Relaxed structures: I4/mcm Mo5Si3(100) on I4/mcm W5Si3(100)

1 cell of Mo5Si3(100) on 1 of W5Si3(100), with [001] along [001]; the film is strained by +0.7% and −0.4% in the plane and +0.1% along its normal. The learned potential PET-MAD placed the film on the substrate, for up to three pairs of terminations. DFT then relaxed up to 6 Å on each side of the interface, with the rest of the substrate held and the rest of the film rigid, and the same atoms of each slab alone.

The interface (30 Mo, 36 Si and 30 W atoms), relaxed in r2SCAN+rVV10:
96
Lattice="4.9253 0 0 0 9.5955 0 0 0 43.2" pbc="T T F"
W 0.003 4.175 7.308
W 2.465 5.421 7.307
Si 0.006 6.6 7.95
Si 2.465 2.991 7.952
W 0.003 2.219 8.976
W 2.463 7.379 8.977
Si 1.23 0.002 9.328
Si 3.694 0.003 9.33
W 1.234 4.798 9.694
W 3.696 4.795 9.693
W 2.462 2.121 10.342
W 0.001 7.479 10.337
Si 0.002 3.16 11.286
Si 2.467 6.436 11.287
W 4.923 0.663 11.694
W 2.464 8.934 11.69
W 2.463 4.06 12.288
W 0.002 5.538 12.284
Si 2.463 1.61 12.803
Si 0 7.986 12.803
W 0 2.653 13.688
W 2.463 6.943 13.688
W 1.231 0 14.413
W 3.694 0 14.413
Si 1.231 4.798 14.413
Si 3.694 4.798 14.413
W 2.463 2.653 15.138
W 0 6.943 15.138
Si 0 1.614 16.016
Si 2.462 7.981 16.016
W 0 4.075 16.562
W 2.462 5.52 16.562
W 2.462 0.709 17.061
W 0 8.887 17.062
Si 2.463 3.186 17.597
Si 0 6.409 17.597
W 0 2.148 18.481
W 2.462 7.448 18.481
Si 1.231 0 19.226
Si 3.694 0 19.226
W 1.231 4.798 19.207
W 3.694 4.798 19.207
W 2.462 2.159 19.924
W 0 7.436 19.924
Si 0 3.184 20.822
Si 2.462 6.411 20.822
Mo 0 0.729 21.341
Mo 2.462 8.866 21.341
W 2.462 4.079 21.854
W 0 5.516 21.854
Si 2.462 1.604 22.396
Si 0 7.991 22.396
Mo 0 2.667 23.278
Mo 2.462 6.929 23.278
Mo 1.231 0 23.988
Mo 3.694 0 23.988
Si 1.231 4.798 24.025
Si 3.694 4.798 24.024
Mo 2.462 2.651 24.723
Mo 0 6.944 24.723
Si 4.925 1.594 25.598
Si 2.462 8.002 25.597
Mo 0 4.061 26.166
Mo 2.462 5.534 26.166
Mo 2.462 0.737 26.653
Mo 4.925 8.859 26.653
Si 2.462 3.19 27.205
Si 0.001 6.405 27.204
Mo 4.924 2.148 28.062
Mo 2.463 7.447 28.06
Si 1.231 0.001 28.804
Si 3.693 0 28.805
Mo 1.231 4.797 28.805
Mo 3.694 4.798 28.803
Mo 2.464 2.151 29.549
Mo 4.924 7.445 29.546
Si 0.002 3.166 30.411
Si 2.46 6.428 30.411
Mo 0.002 0.741 30.946
Mo 2.462 8.855 30.945
Mo 2.465 4.126 31.503
Mo 4.923 5.468 31.501
Si 2.466 1.631 31.956
Si 0 7.967 31.956
Mo 0 2.662 32.9
Mo 2.461 6.94 32.899
Mo 1.232 0.001 33.574
Mo 3.695 0.002 33.574
Si 1.229 4.799 33.81
Si 3.692 4.8 33.813
Mo 2.466 2.584 34.278
Mo 0.002 7.016 34.278
Si 0.006 1.728 35.291
Si 2.467 7.872 35.289
Mo 2.462 0.685 35.919
Mo 4.925 8.911 35.919

The strained slab of I4/mcm Mo5Si3(100) alone (30 Mo and 18 Si atoms), relaxed in r2SCAN+rVV10:
48
Lattice="4.9253 0 0 0 9.5955 0 0 0 28" pbc="T T F"
Mo 4.923 0.755 6.914
Mo 2.46 8.839 6.915
Si 2.461 1.742 7.46
Si 4.923 7.852 7.459
Mo 4.923 2.583 8.551
Mo 2.461 7.011 8.551
Si 1.23 4.797 8.97
Si 3.692 4.797 8.97
Mo 1.23 -0.001 9.207
Mo 3.692 -0.001 9.207
Mo 2.461 2.649 9.909
Mo 4.924 6.945 9.908
Si 4.923 1.599 10.839
Si 2.461 7.994 10.838
Mo 4.923 4.099 11.299
Mo 2.461 5.494 11.299
Mo 2.461 0.763 11.853
Mo 4.923 8.831 11.853
Si 2.46 3.202 12.393
Si 4.925 6.39 12.392
Mo 4.923 2.147 13.258
Mo 2.461 7.446 13.256
Si 1.23 0 13.999
Mo 1.229 4.796 14.001
Mo 3.693 4.797 13.999
Si 3.692 9.594 14.001
Mo 2.462 2.15 14.745
Mo 4.922 7.444 14.742
Si 0 3.165 15.606
Si 2.459 6.427 15.607
Mo 0 0.74 16.142
Mo 2.461 8.854 16.141
Mo 2.464 4.125 16.699
Mo 4.921 5.467 16.697
Si 2.464 1.629 17.152
Si 4.924 7.965 17.151
Mo 4.924 2.661 18.096
Mo 2.46 6.939 18.094
Mo 1.23 0 18.769
Mo 3.693 0.001 18.77
Si 1.228 4.798 19.005
Si 3.69 4.799 19.009
Mo 2.464 2.583 19.473
Mo 0.001 7.015 19.473
Si 0.004 1.727 20.487
Si 2.466 7.87 20.484
Mo 2.461 0.684 21.114
Mo 4.923 8.91 21.115
